Relaxed crystal structures

Lu2CdO4 (Fd-3m), relaxed in HSE06:
{"group": "Fd-3m", "origin": 2, "cell": {"a": 9.379}, "sites": [["Cd", "8a", 0.125, 0.125, 0.125], ["Lu", "16d", 0.5, 0.5, 0.5], ["O", "32e", 0.2628, 0.2628, 0.2628]]}

PbLu2O4 (Cmcm), relaxed in HSE06:
{"group": "Cmcm", "cell": {"a": 3.339, "b": 10.969, "c": 11.179}, "sites": [["Pb", "4c", 0, 0.395, 0.25], ["Lu", "8f", 0, 0.1354, 0.07], ["O", "4b", 0, 0.5, 0], ["O", "4c", 0, 0.0497, 0.25], ["O", "8f", 0, 0.7592, 0.1016]]}

Lu2ZnO4 (Fd-3m), relaxed in HSE06:
{"group": "Fd-3m", "origin": 2, "cell": {"a": 9.127}, "sites": [["Zn", "8a", 0.125, 0.125, 0.125], ["Lu", "16d", 0.5, 0.5, 0.5], ["O", "32e", 0.2565, 0.2565, 0.2565]]}

SrLu2O4 (Fd-3m), relaxed in HSE06:
{"group": "Fd-3m", "origin": 2, "cell": {"a": 9.627}, "sites": [["Sr", "8a", 0.125, 0.125, 0.125], ["Lu", "16d", 0.5, 0.5, 0.5], ["O", "32e", 0.2675, 0.2675, 0.2675]]}

SrLu2O4 (P2/m), relaxed in HSE06:
{"group": "P2/m", "cell": {"a": 5.678, "b": 3.403, "c": 6.128, "beta": 106.56}, "sites": [["Lu", "1a", 0, 0, 0], ["Lu", "1e", 0.5, 0.5, 0], ["Sr", "1f", 0, 0.5, 0.5], ["O", "2m", 0.2627, 0, 0.795], ["O", "2n", 0.7841, 0.5, 0.8125]]}
